Relaxed structures from a DFT study of BCl3 adsorbed on bare cubic TaN(100), distorted

They can include metastable forms and reference structures, such as a clean host or a free molecule. Learned potentials proposed many of the starting structures, and made any amorphous part.

A slab (1 B, 3 Cl, 48 N and 48 Ta atoms), relaxed in r2SCAN+rVV10 with the first 32 atoms held:
100
Lattice="12.4087 0 0 0 12.4087 0 0 0 26" pbc="T T F"
N 0 0 5
N 3.102 0 5
N 6.204 0 5
N 9.306 0 5
Ta 1.551 1.551 5
Ta 4.653 1.551 5
Ta 7.755 1.551 5
Ta 10.858 1.551 5
N 0 3.102 5
N 3.102 3.102 5
N 6.204 3.102 5
N 9.306 3.102 5
Ta 1.551 4.653 5
Ta 4.653 4.653 5
Ta 7.755 4.653 5
Ta 10.858 4.653 5
N 0 6.204 5
N 3.102 6.204 5
N 6.204 6.204 5
N 9.306 6.204 5
Ta 1.551 7.755 5
Ta 4.653 7.755 5
Ta 7.755 7.755 5
Ta 10.858 7.755 5
N 0 9.306 5
N 3.102 9.306 5
N 6.204 9.306 5
N 9.306 9.306 5
Ta 1.551 10.858 5
Ta 4.653 10.858 5
Ta 7.755 10.858 5
Ta 10.858 10.858 5
Ta 9.165 0.001 7.11
N 4.607 1.356 7.103
N 1.609 1.731 7.086
N 7.758 1.723 7.148
Ta 9.439 3.1 7.117
N 1.609 4.472 7.085
N 7.761 4.482 7.147
N 4.605 4.849 7.102
Ta 9.163 6.207 7.11
N 4.612 7.573 7.1
N 10.845 7.585 7.148
N 1.585 7.946 7.103
N 7.756 7.925 7.139
Ta 9.441 9.306 7.109
N 1.586 10.666 7.101
N 7.758 10.69 7.139
N 4.614 11.042 7.099
N 10.845 11.028 7.148
Ta 0.156 0.007 7.206
Ta 6.293 0.002 7.235
N 10.856 1.391 7.159
Ta 3.322 3.102 7.168
Ta 6.051 3.103 7.193
Ta 12.365 3.102 7.246
N 10.853 4.811 7.158
Ta 0.155 6.195 7.205
Ta 2.884 6.22 7.162
Ta 6.292 6.203 7.233
Ta 3.309 9.307 7.161
Ta 6.046 9.307 7.202
Ta 12.312 9.306 7.237
Ta 2.886 12.393 7.162
Ta 7.631 1.441 9.243
Ta 4.778 1.476 9.221
Ta 10.967 1.657 9.243
Ta 10.967 4.548 9.243
Ta 4.779 4.729 9.221
Ta 7.631 4.763 9.243
Ta 7.633 7.641 9.235
Ta 4.773 7.687 9.219
Ta 1.425 7.84 9.222
Ta 10.977 7.874 9.244
Ta 10.976 10.741 9.243
Ta 1.426 10.776 9.221
Ta 4.772 10.923 9.218
Ta 7.633 10.971 9.235
N 3.074 0.002 9.33
N 9.302 0.011 9.344
Ta 1.435 1.625 9.293
N 3.151 3.102 9.332
N 9.299 3.102 9.35
Ta 1.436 4.581 9.292
N 3.075 6.203 9.329
N 9.301 6.194 9.344
N 3.134 9.306 9.374
N 9.305 9.307 9.354
N 6.238 3.102 9.545
N 12.347 6.225 9.516
N 12.348 12.39 9.517
N 6.241 9.306 9.55
N 6.177 6.209 9.904
N 0.016 9.308 9.916
N 6.176 12.403 9.899
N 12.354 3.103 10.202
B 0.302 3.101 11.635
Cl 1.496 1.565 11.89
Cl 1.493 4.643 11.89
Cl 11.378 3.098 12.855

A slab (1 B, 3 Cl, 48 N and 48 Ta atoms), relaxed in r2SCAN+rVV10 with the first 32 atoms held:
100
Lattice="12.4087 0 0 0 12.4087 0 0 0 26" pbc="T T F"
N 0 0 5
N 3.102 0 5
N 6.204 0 5
N 9.306 0 5
Ta 1.551 1.551 5
Ta 4.653 1.551 5
Ta 7.755 1.551 5
Ta 10.858 1.551 5
N 0 3.102 5
N 3.102 3.102 5
N 6.204 3.102 5
N 9.306 3.102 5
Ta 1.551 4.653 5
Ta 4.653 4.653 5
Ta 7.755 4.653 5
Ta 10.858 4.653 5
N 0 6.204 5
N 3.102 6.204 5
N 6.204 6.204 5
N 9.306 6.204 5
Ta 1.551 7.755 5
Ta 4.653 7.755 5
Ta 7.755 7.755 5
Ta 10.858 7.755 5
N 0 9.306 5
N 3.102 9.306 5
N 6.204 9.306 5
N 9.306 9.306 5
Ta 1.551 10.858 5
Ta 4.653 10.858 5
Ta 7.755 10.858 5
Ta 10.858 10.858 5
N 4.62 1.358 7.102
N 10.847 1.383 7.149
N 1.595 1.737 7.099
N 7.778 1.709 7.137
Ta 9.451 3.11 7.109
N 1.597 4.461 7.099
N 7.75 4.489 7.133
N 4.599 4.832 7.089
N 10.858 4.83 7.14
Ta 9.161 6.191 7.122
N 4.588 7.583 7.115
N 10.843 7.588 7.144
N 1.604 7.953 7.109
Ta 3.31 9.341 7.148
Ta 9.45 9.323 7.111
N 1.581 10.679 7.095
N 10.873 11.03 7.14
N 4.624 11.055 7.105
Ta 9.176 12.385 7.113
Ta 0.156 0.008 7.209
Ta 2.899 0.001 7.161
Ta 3.32 3.087 7.16
Ta 6.051 3.111 7.204
Ta 12.321 3.102 7.231
Ta 0.15 6.212 7.194
Ta 2.883 6.205 7.164
Ta 6.271 6.184 7.246
N 7.767 7.916 7.157
Ta 6.054 9.303 7.195
Ta 12.32 9.305 7.236
N 7.758 10.678 7.152
Ta 6.303 12.399 7.238
Ta 7.631 1.42 9.236
Ta 4.771 1.456 9.218
Ta 1.433 1.618 9.219
Ta 10.985 1.667 9.243
Ta 10.99 4.543 9.237
Ta 1.432 4.583 9.217
Ta 4.773 7.669 9.228
Ta 7.638 7.664 9.241
Ta 1.432 7.83 9.223
Ta 10.979 7.866 9.239
Ta 10.975 10.746 9.236
Ta 1.439 10.799 9.215
Ta 4.768 10.92 9.224
Ta 7.632 10.961 9.247
N 3.132 3.107 9.326
N 9.318 3.109 9.324
Ta 4.773 4.739 9.293
Ta 7.655 4.763 9.306
N 3.059 6.218 9.348
N 9.319 6.222 9.325
N 3.144 9.285 9.345
N 9.306 9.298 9.345
N 3.067 12.407 9.384
N 9.304 12.404 9.356
N 6.247 3.072 9.48
N 12.375 6.208 9.548
N 12.372 0.001 9.556
N 6.236 9.314 9.551
N 0.034 3.101 9.903
N 0.031 9.317 9.889
N 6.18 12.4 9.905
N 6.209 6.271 10.209
B 6.206 5.934 11.645
Cl 4.67 4.726 11.889
Cl 7.767 4.787 11.921
Cl 6.154 7.278 12.851

A slab (1 B, 3 Cl, 48 N and 48 Ta atoms), relaxed in r2SCAN+rVV10 with the first 32 atoms held:
100
Lattice="12.4087 0 0 0 12.4087 0 0 0 26" pbc="T T F"
N 0 0 5
N 3.102 0 5
N 6.204 0 5
N 9.306 0 5
Ta 1.551 1.551 5
Ta 4.653 1.551 5
Ta 7.755 1.551 5
Ta 10.858 1.551 5
N 0 3.102 5
N 3.102 3.102 5
N 6.204 3.102 5
N 9.306 3.102 5
Ta 1.551 4.653 5
Ta 4.653 4.653 5
Ta 7.755 4.653 5
Ta 10.858 4.653 5
N 0 6.204 5
N 3.102 6.204 5
N 6.204 6.204 5
N 9.306 6.204 5
Ta 1.551 7.755 5
Ta 4.653 7.755 5
Ta 7.755 7.755 5
Ta 10.858 7.755 5
N 0 9.306 5
N 3.102 9.306 5
N 6.204 9.306 5
N 9.306 9.306 5
Ta 1.551 10.858 5
Ta 4.653 10.858 5
Ta 7.755 10.858 5
Ta 10.858 10.858 5
N 10.845 1.357 7.139
N 1.592 1.734 7.109
N 7.818 1.701 7.088
Ta 3.298 3.102 7.12
Ta 9.497 3.102 7.122
N 1.589 4.469 7.108
N 7.816 4.503 7.088
N 10.847 4.846 7.139
Ta 9.145 6.232 7.144
N 4.635 7.556 7.129
N 1.609 7.921 7.103
N 7.767 7.948 7.112
Ta 3.288 9.307 7.13
Ta 9.482 9.307 7.109
N 1.607 10.691 7.102
N 7.765 10.664 7.112
N 4.637 11.056 7.128
Ta 9.146 12.379 7.143
Ta 2.916 0.011 7.152
Ta 6.349 0.012 7.25
N 4.656 1.378 7.155
Ta 6.171 3.101 7.231
Ta 12.327 3.101 7.221
N 4.658 4.826 7.156
Ta 0.141 6.209 7.207
Ta 2.916 6.19 7.151
Ta 6.349 6.193 7.25
N 10.856 7.586 7.156
Ta 6.078 9.305 7.232
Ta 12.334 9.305 7.222
N 10.857 11.025 7.156
Ta 0.141 12.405 7.207
Ta 1.452 1.612 9.219
Ta 10.989 1.655 9.238
Ta 10.99 4.549 9.238
Ta 1.452 4.593 9.219
Ta 7.67 7.709 9.205
Ta 1.449 7.835 9.222
Ta 4.751 7.829 9.219
Ta 1.449 10.778 9.222
Ta 4.751 10.783 9.22
Ta 7.671 10.904 9.205
N 3.099 0.017 9.315
N 9.296 0.005 9.308
Ta 4.762 1.632 9.253
Ta 7.654 1.587 9.297
Ta 4.763 4.571 9.253
Ta 7.654 4.616 9.297
N 3.099 6.187 9.315
N 9.296 6.199 9.309
Ta 11.016 7.872 9.254
Ta 11.017 10.741 9.254
N 3.117 3.102 9.411
N 9.338 3.102 9.356
N 3.127 9.306 9.433
N 9.335 9.306 9.359
N 12.388 0 9.559
N 6.129 6.216 9.589
N 12.388 6.204 9.559
N 6.129 12.396 9.589
N 6.275 9.306 9.693
N 0.035 3.102 9.878
N 0.039 9.306 9.962
N 6.151 3.102 10.214
B 6.517 3.102 11.636
Cl 7.723 1.562 11.894
Cl 7.722 4.641 11.895
Cl 5.203 3.102 12.878

A slab (1 B, 3 Cl, 48 N and 48 Ta atoms), relaxed in r2SCAN+rVV10 with the first 32 atoms held:
100
Lattice="12.4087 0 0 0 12.4087 0 0 0 26" pbc="T T F"
N 0 0 5
N 3.102 0 5
N 6.204 0 5
N 9.306 0 5
Ta 1.551 1.551 5
Ta 4.653 1.551 5
Ta 7.755 1.551 5
Ta 10.858 1.551 5
N 0 3.102 5
N 3.102 3.102 5
N 6.204 3.102 5
N 9.306 3.102 5
Ta 1.551 4.653 5
Ta 4.653 4.653 5
Ta 7.755 4.653 5
Ta 10.858 4.653 5
N 0 6.204 5
N 3.102 6.204 5
N 6.204 6.204 5
N 9.306 6.204 5
Ta 1.551 7.755 5
Ta 4.653 7.755 5
Ta 7.755 7.755 5
Ta 10.858 7.755 5
N 0 9.306 5
N 3.102 9.306 5
N 6.204 9.306 5
N 9.306 9.306 5
Ta 1.551 10.858 5
Ta 4.653 10.858 5
Ta 7.755 10.858 5
Ta 10.858 10.858 5
Ta 2.807 0 7.143
Ta 6.177 0 7.144
Ta 9.013 0 7.145
Ta 12.392 0 7.141
N 4.463 1.375 7.091
N 10.68 1.366 7.091
N 1.597 1.784 7.127
N 7.814 1.782 7.129
N 1.493 4.425 7.137
N 7.705 4.424 7.133
N 4.823 4.824 7.076
N 11.028 4.831 7.097
Ta 6.478 6.204 7.135
N 4.823 7.585 7.076
N 11.028 7.577 7.097
N 1.493 7.983 7.137
N 7.705 7.985 7.133
N 1.598 10.624 7.127
N 7.814 10.626 7.129
N 4.463 11.033 7.091
N 10.68 11.042 7.091
Ta 6.046 3.022 7.177
Ta 12.241 3.031 7.172
Ta 3.261 3.182 7.191
Ta 9.47 3.166 7.174
Ta 0.282 6.204 7.162
Ta 3.141 6.204 7.166
Ta 9.316 6.204 7.155
Ta 3.261 9.226 7.191
Ta 9.47 9.242 7.173
Ta 6.046 9.386 7.177
Ta 12.241 9.378 7.172
Ta 1.409 1.449 9.211
Ta 7.61 1.444 9.213
Ta 4.759 1.452 9.205
Ta 10.96 1.466 9.202
Ta 1.652 4.73 9.213
Ta 7.913 4.765 9.219
Ta 10.752 4.752 9.211
Ta 7.913 7.643 9.219
Ta 1.652 7.678 9.213
Ta 10.752 7.657 9.211
Ta 10.96 10.942 9.202
Ta 1.409 10.96 9.211
Ta 4.759 10.956 9.205
Ta 7.611 10.965 9.213
Ta 4.555 4.721 9.27
Ta 4.555 7.687 9.27
N 3.05 0 9.395
N 9.264 0 9.396
N 3.064 3.01 9.379
N 9.291 3.042 9.403
N 0.019 3.175 9.402
N 6.217 3.163 9.364
N 0.023 6.204 9.418
N 6.266 6.204 9.362
N 0.019 9.233 9.402
N 6.218 9.245 9.364
N 3.064 9.399 9.379
N 9.291 9.366 9.402
N 6.17 0 9.939
N 12.366 0 9.918
N 9.342 6.204 9.952
N 3.045 6.204 10.142
B 3.366 6.204 11.582
Cl 4.536 4.66 11.871
Cl 4.537 7.748 11.871
Cl 1.987 6.205 12.757

A slab (48 N and 48 Ta atoms), relaxed in r2SCAN+rVV10 with the first 32 atoms held:
96
Lattice="12.4087 0 0 0 12.4087 0 0 0 22" pbc="T T F"
N 0 0 5
N 3.102 0 5
N 6.204 0 5
N 9.306 0 5
Ta 1.551 1.551 5
Ta 4.653 1.551 5
Ta 7.755 1.551 5
Ta 10.858 1.551 5
N 0 3.102 5
N 3.102 3.102 5
N 6.204 3.102 5
N 9.306 3.102 5
Ta 1.551 4.653 5
Ta 4.653 4.653 5
Ta 7.755 4.653 5
Ta 10.858 4.653 5
N 0 6.204 5
N 3.102 6.204 5
N 6.204 6.204 5
N 9.306 6.204 5
Ta 1.551 7.755 5
Ta 4.653 7.755 5
Ta 7.755 7.755 5
Ta 10.858 7.755 5
N 0 9.306 5
N 3.102 9.306 5
N 6.204 9.306 5
N 9.306 9.306 5
Ta 1.551 10.858 5
Ta 4.653 10.858 5
Ta 7.755 10.858 5
Ta 10.858 10.858 5
Ta 2.827 0 7.143
Ta 9.032 0 7.143
N 4.492 1.371 7.092
N 10.696 1.37 7.092
N 1.601 1.778 7.131
N 7.804 1.777 7.131
N 1.503 4.427 7.132
N 7.708 4.427 7.133
N 4.816 4.834 7.093
N 11.02 4.833 7.092
Ta 0.277 6.204 7.141
Ta 6.481 6.204 7.141
N 4.816 7.574 7.093
N 11.02 7.575 7.092
N 1.503 7.981 7.132
N 7.708 7.982 7.133
N 1.601 10.631 7.131
N 7.805 10.631 7.131
N 4.492 11.038 7.092
N 10.696 11.038 7.092
Ta 0.003 0 7.155
Ta 6.208 0 7.155
Ta 6.041 3.041 7.175
Ta 12.245 3.041 7.175
Ta 3.266 3.164 7.175
Ta 9.471 3.163 7.175
Ta 3.101 6.204 7.156
Ta 9.305 6.204 7.156
Ta 3.267 9.244 7.174
Ta 9.471 9.245 7.174
Ta 6.041 9.367 7.174
Ta 12.245 9.368 7.175
Ta 1.403 1.445 9.219
Ta 7.607 1.446 9.219
Ta 4.757 1.461 9.205
Ta 10.961 1.461 9.205
Ta 4.552 4.742 9.205
Ta 10.756 4.743 9.205
Ta 1.703 4.759 9.22
Ta 7.907 4.759 9.22
Ta 1.703 7.649 9.22
Ta 7.907 7.649 9.22
Ta 4.553 7.666 9.205
Ta 10.756 7.666 9.205
Ta 4.757 10.947 9.205
Ta 10.961 10.947 9.205
Ta 1.403 10.963 9.219
Ta 7.607 10.963 9.219
N 3.054 0 9.403
N 9.258 0 9.403
N 3.09 3.043 9.4
N 9.294 3.044 9.4
N 0.014 3.161 9.399
N 6.218 3.162 9.399
N 0.052 6.204 9.402
N 6.256 6.204 9.402
N 0.014 9.247 9.399
N 6.218 9.247 9.399
N 3.09 9.365 9.4
N 9.294 9.365 9.4
N 6.165 0 9.93
N 12.369 0 9.93
N 3.145 6.204 9.931
N 9.349 6.204 9.932

A slab (1 B, 3 Cl, 48 N and 48 Ta atoms), relaxed in rev-vdW-DF2 with the first 32 atoms held:
100
Lattice="12.4534 0 0 0 12.4534 0 0 0 26.0936" pbc="T T F"
N 0 0 5.018
N 3.113 0 5.018
N 6.226 0 5.018
N 9.339 0 5.018
Ta 1.557 1.557 5.018
Ta 4.67 1.557 5.018
Ta 7.783 1.557 5.018
Ta 10.897 1.557 5.018
N 0 3.113 5.018
N 3.113 3.113 5.018
N 6.226 3.113 5.018
N 9.339 3.113 5.018
Ta 1.557 4.67 5.018
Ta 4.67 4.67 5.018
Ta 7.783 4.67 5.018
Ta 10.897 4.67 5.018
N 0 6.226 5.018
N 3.113 6.226 5.018
N 6.226 6.226 5.018
N 9.339 6.226 5.018
Ta 1.557 7.783 5.018
Ta 4.67 7.783 5.018
Ta 7.783 7.783 5.018
Ta 10.897 7.783 5.018
N 0 9.339 5.018
N 3.113 9.339 5.018
N 6.226 9.339 5.018
N 9.339 9.339 5.018
Ta 1.557 10.897 5.018
Ta 4.67 10.897 5.018
Ta 7.783 10.897 5.018
Ta 10.897 10.897 5.018
N 4.579 1.392 7.132
N 10.823 1.383 7.131
N 4.755 4.829 7.107
N 10.972 4.84 7.138
N 4.755 7.624 7.107
N 10.972 7.613 7.138
N 4.578 11.061 7.131
N 10.823 11.07 7.131
Ta 0.074 0 7.213
Ta 2.911 0 7.205
Ta 6.286 0 7.211
Ta 9.142 0 7.209
N 7.81 1.744 7.158
N 1.575 1.754 7.156
Ta 6.076 3.08 7.198
Ta 9.494 3.131 7.194
Ta 12.294 3.091 7.191
Ta 3.268 3.151 7.211
N 1.533 4.484 7.168
N 7.763 4.476 7.161
Ta 0.198 6.226 7.216
Ta 3.086 6.226 7.225
Ta 6.411 6.227 7.205
Ta 9.274 6.226 7.221
N 1.533 7.968 7.168
N 7.763 7.977 7.161
Ta 3.268 9.302 7.21
Ta 9.494 9.321 7.194
Ta 6.076 9.373 7.198
Ta 12.295 9.362 7.191
N 1.575 10.699 7.156
N 7.81 10.708 7.158
Ta 10.981 1.481 9.248
Ta 10.981 10.972 9.248
Ta 1.454 1.471 9.268
Ta 4.765 1.462 9.254
Ta 7.677 1.457 9.273
Ta 1.639 4.749 9.271
Ta 4.576 4.745 9.324
Ta 7.909 4.77 9.274
Ta 10.811 4.756 9.259
Ta 1.639 7.704 9.271
Ta 4.577 7.708 9.324
Ta 7.909 7.683 9.274
Ta 10.811 7.697 9.259
Ta 1.454 10.982 9.268
Ta 4.765 10.991 9.253
Ta 7.678 10.996 9.273
N 3.088 3.045 9.422
N 9.335 3.069 9.447
N 0.009 3.167 9.439
N 6.233 3.156 9.402
N 0.009 9.286 9.439
N 6.233 9.297 9.402
N 3.089 9.408 9.422
N 9.335 9.384 9.447
N 3.079 0 9.499
N 9.316 0 9.509
N 0.012 6.226 9.51
N 6.274 6.226 9.46
N 12.43 0 9.847
N 6.21 0 9.899
N 9.368 6.226 9.895
N 3.042 6.227 10.198
B 3.368 6.227 11.644
Cl 4.548 4.677 11.92
Cl 4.548 7.776 11.92
Cl 2.003 6.227 12.838

A slab (1 B, 3 Cl, 48 N and 48 Ta atoms), relaxed in vdW-DF2 with the first 32 atoms held:
100
Lattice="12.7711 0 0 0 12.7711 0 0 0 26.7592" pbc="T T F"
N 0 0 5.146
N 3.193 0 5.146
N 6.385 0 5.146
N 9.578 0 5.146
Ta 1.596 1.596 5.146
Ta 4.789 1.596 5.146
Ta 7.981 1.596 5.146
Ta 11.175 1.596 5.146
N 0 3.193 5.146
N 3.193 3.193 5.146
N 6.385 3.193 5.146
N 9.578 3.193 5.146
Ta 1.596 4.789 5.146
Ta 4.789 4.789 5.146
Ta 7.981 4.789 5.146
Ta 11.175 4.789 5.146
N 0 6.385 5.146
N 3.193 6.385 5.146
N 6.385 6.385 5.146
N 9.578 6.385 5.146
Ta 1.596 7.981 5.146
Ta 4.789 7.981 5.146
Ta 7.981 7.981 5.146
Ta 11.175 7.981 5.146
N 0 9.578 5.146
N 3.193 9.578 5.146
N 6.385 9.578 5.146
N 9.578 9.578 5.146
Ta 1.596 11.175 5.146
Ta 4.789 11.175 5.146
Ta 7.981 11.175 5.146
Ta 11.175 11.175 5.146
Ta 2.804 0 7.341
Ta 6.252 0 7.338
Ta 9.189 0 7.331
Ta 12.644 0 7.331
N 4.511 1.415 7.308
N 10.906 1.409 7.305
N 5.042 4.965 7.286
N 11.443 4.969 7.317
Ta 0.372 6.385 7.349
Ta 6.749 6.385 7.33
Ta 9.697 6.385 7.348
N 5.042 7.806 7.286
N 11.443 7.802 7.317
N 4.511 11.355 7.308
N 10.906 11.361 7.305
N 1.697 1.878 7.359
N 8.094 1.877 7.365
Ta 6.241 3.072 7.382
Ta 12.62 3.078 7.386
Ta 3.345 3.311 7.397
Ta 9.734 3.301 7.38
N 1.502 4.52 7.373
N 7.882 4.516 7.366
Ta 3.327 6.385 7.368
N 1.503 8.25 7.373
N 7.882 8.255 7.365
Ta 3.345 9.459 7.397
Ta 9.734 9.469 7.38
Ta 6.241 9.698 7.382
Ta 12.62 9.693 7.386
N 1.698 10.893 7.359
N 8.094 10.893 7.365
Ta 1.393 1.476 9.493
Ta 4.855 1.495 9.482
Ta 7.759 1.467 9.491
Ta 11.254 1.517 9.482
Ta 4.721 4.848 9.542
Ta 1.753 4.873 9.489
Ta 8.215 4.923 9.499
Ta 11.104 4.892 9.492
Ta 8.215 7.847 9.498
Ta 1.753 7.897 9.489
Ta 4.721 7.923 9.542
Ta 11.104 7.879 9.492
Ta 1.393 11.294 9.493
Ta 4.855 11.276 9.482
Ta 7.759 11.303 9.491
Ta 11.254 11.253 9.482
N 3.087 0 9.635
N 9.482 0 9.612
N 3.156 3.105 9.634
N 6.378 3.233 9.614
N 9.583 3.154 9.649
N 6.505 6.385 9.592
N 6.378 9.538 9.614
N 9.583 9.616 9.649
N 3.156 9.666 9.634
N 0.024 3.267 9.653
N 0.075 6.385 9.654
N 0.024 9.504 9.653
N 6.292 0 10.223
N 12.674 0 10.203
N 9.67 6.385 10.243
N 3.175 6.385 10.463
B 3.479 6.385 11.91
Cl 4.697 4.806 12.216
Cl 4.697 7.965 12.216
Cl 2.113 6.386 13.125

A slab (48 N and 48 Ta atoms), relaxed in rev-vdW-DF2 with the first 32 atoms held:
96
Lattice="12.4534 0 0 0 12.4534 0 0 0 26.0936" pbc="T T F"
N 0 0 5.018
N 3.113 0 5.018
N 6.226 0 5.018
N 9.339 0 5.018
Ta 1.557 1.557 5.018
Ta 4.67 1.557 5.018
Ta 7.783 1.557 5.018
Ta 10.897 1.557 5.018
N 0 3.113 5.018
N 3.113 3.113 5.018
N 6.226 3.113 5.018
N 9.339 3.113 5.018
Ta 1.557 4.67 5.018
Ta 4.67 4.67 5.018
Ta 7.783 4.67 5.018
Ta 10.897 4.67 5.018
N 0 6.226 5.018
N 3.113 6.226 5.018
N 6.226 6.226 5.018
N 9.339 6.226 5.018
Ta 1.557 7.783 5.018
Ta 4.67 7.783 5.018
Ta 7.783 7.783 5.018
Ta 10.897 7.783 5.018
N 0 9.339 5.018
N 3.113 9.339 5.018
N 6.226 9.339 5.018
N 9.339 9.339 5.018
Ta 1.557 10.897 5.018
Ta 4.67 10.897 5.018
Ta 7.783 10.897 5.018
Ta 10.897 10.897 5.018
N 4.61 1.387 7.135
N 10.837 1.387 7.135
N 4.729 4.838 7.136
N 10.954 4.839 7.135
N 4.729 7.615 7.136
N 10.954 7.614 7.135
N 4.61 11.066 7.135
N 10.837 11.066 7.135
Ta 0.083 0 7.224
Ta 2.931 0 7.206
Ta 6.309 0 7.223
Ta 9.157 0 7.206
N 1.572 1.745 7.158
N 7.8 1.745 7.158
Ta 3.266 3.126 7.193
Ta 6.073 3.1 7.194
Ta 9.494 3.125 7.194
Ta 12.3 3.101 7.194
N 1.539 4.481 7.158
N 7.766 4.48 7.157
Ta 0.181 6.226 7.207
Ta 3.031 6.226 7.223
Ta 6.407 6.227 7.209
Ta 9.255 6.226 7.223
N 1.539 7.971 7.158
N 7.766 7.973 7.156
Ta 3.267 9.327 7.193
Ta 9.494 9.328 7.193
Ta 6.073 9.353 7.194
Ta 12.3 9.352 7.194
N 1.573 10.708 7.158
N 7.8 10.708 7.158
Ta 1.448 1.464 9.275
Ta 4.752 1.481 9.255
Ta 7.675 1.463 9.274
Ta 10.979 1.48 9.254
Ta 4.585 4.748 9.256
Ta 10.813 4.747 9.254
Ta 1.662 4.763 9.275
Ta 7.886 4.761 9.274
Ta 1.662 7.69 9.275
Ta 4.585 7.705 9.256
Ta 7.886 7.692 9.274
Ta 10.813 7.707 9.254
Ta 1.448 10.989 9.274
Ta 4.753 10.972 9.254
Ta 7.675 10.99 9.274
Ta 10.979 10.973 9.254
N 3.111 3.072 9.443
N 9.337 3.072 9.444
N 0.001 3.155 9.445
N 6.227 3.155 9.445
N 0.001 9.298 9.445
N 6.227 9.298 9.445
N 3.111 9.381 9.443
N 9.337 9.381 9.443
N 3.083 0 9.509
N 9.31 0 9.509
N 0.028 6.226 9.512
N 6.254 6.226 9.514
N 9.361 6.226 9.85
N 6.201 0 9.857
N 12.428 0 9.855
N 3.134 6.227 9.861

A slab (48 N and 48 Ta atoms), relaxed in vdW-DF2 with the first 32 atoms held:
96
Lattice="12.7711 0 0 0 12.7711 0 0 0 26.7592" pbc="T T F"
N 0 0 5.146
N 3.193 0 5.146
N 6.385 0 5.146
N 9.578 0 5.146
Ta 1.596 1.596 5.146
Ta 4.789 1.596 5.146
Ta 7.981 1.596 5.146
Ta 11.175 1.596 5.146
N 0 3.193 5.146
N 3.193 3.193 5.146
N 6.385 3.193 5.146
N 9.578 3.193 5.146
Ta 1.596 4.789 5.146
Ta 4.789 4.789 5.146
Ta 7.981 4.789 5.146
Ta 11.175 4.789 5.146
N 0 6.385 5.146
N 3.193 6.385 5.146
N 6.385 6.385 5.146
N 9.578 6.385 5.146
Ta 1.596 7.981 5.146
Ta 4.789 7.981 5.146
Ta 7.981 7.981 5.146
Ta 11.175 7.981 5.146
N 0 9.578 5.146
N 3.193 9.578 5.146
N 6.385 9.578 5.146
N 9.578 9.578 5.146
Ta 1.596 11.175 5.146
Ta 4.789 11.175 5.146
Ta 7.981 11.175 5.146
Ta 11.175 11.175 5.146
Ta 2.804 0 7.334
Ta 6.255 0 7.336
Ta 9.19 0 7.334
Ta 12.64 0 7.336
N 4.515 1.411 7.312
N 10.9 1.411 7.312
N 5.062 4.973 7.313
N 11.448 4.972 7.312
Ta 0.385 6.385 7.333
Ta 3.319 6.385 7.339
Ta 6.77 6.385 7.332
Ta 9.704 6.385 7.339
N 5.062 7.798 7.313
N 11.448 7.798 7.312
N 4.515 11.359 7.312
N 10.9 11.359 7.312
N 1.706 1.878 7.369
N 8.091 1.878 7.369
Ta 6.238 3.078 7.379
Ta 12.623 3.077 7.379
Ta 3.343 3.307 7.379
Ta 9.729 3.307 7.379
N 1.491 4.51 7.37
N 7.877 4.51 7.37
N 1.491 8.26 7.37
N 7.877 8.261 7.37
Ta 3.343 9.463 7.379
Ta 9.729 9.464 7.379
Ta 6.238 9.693 7.379
Ta 12.624 9.693 7.379
N 1.706 10.892 7.369
N 8.091 10.892 7.369
Ta 1.356 1.467 9.498
Ta 4.845 1.513 9.482
Ta 7.741 1.467 9.498
Ta 11.23 1.513 9.482
Ta 1.839 4.919 9.501
Ta 4.735 4.875 9.483
Ta 8.224 4.918 9.501
Ta 11.12 4.875 9.483
Ta 1.839 7.852 9.501
Ta 4.735 7.896 9.483
Ta 8.224 7.852 9.501
Ta 11.12 7.896 9.482
Ta 1.356 11.303 9.498
Ta 4.845 11.258 9.482
Ta 7.741 11.303 9.498
Ta 11.23 11.258 9.482
N 3.071 0 9.627
N 9.456 0 9.629
N 12.762 3.231 9.65
N 0.124 6.385 9.628
N 6.509 6.385 9.628
N 3.2 9.616 9.65
N 3.2 3.155 9.65
N 6.377 3.231 9.651
N 9.586 3.155 9.65
N 6.377 9.539 9.651
N 12.762 9.54 9.65
N 9.586 9.615 9.65
N 6.269 0 10.215
N 12.655 0 10.216
N 3.309 6.385 10.221
N 9.694 6.385 10.221
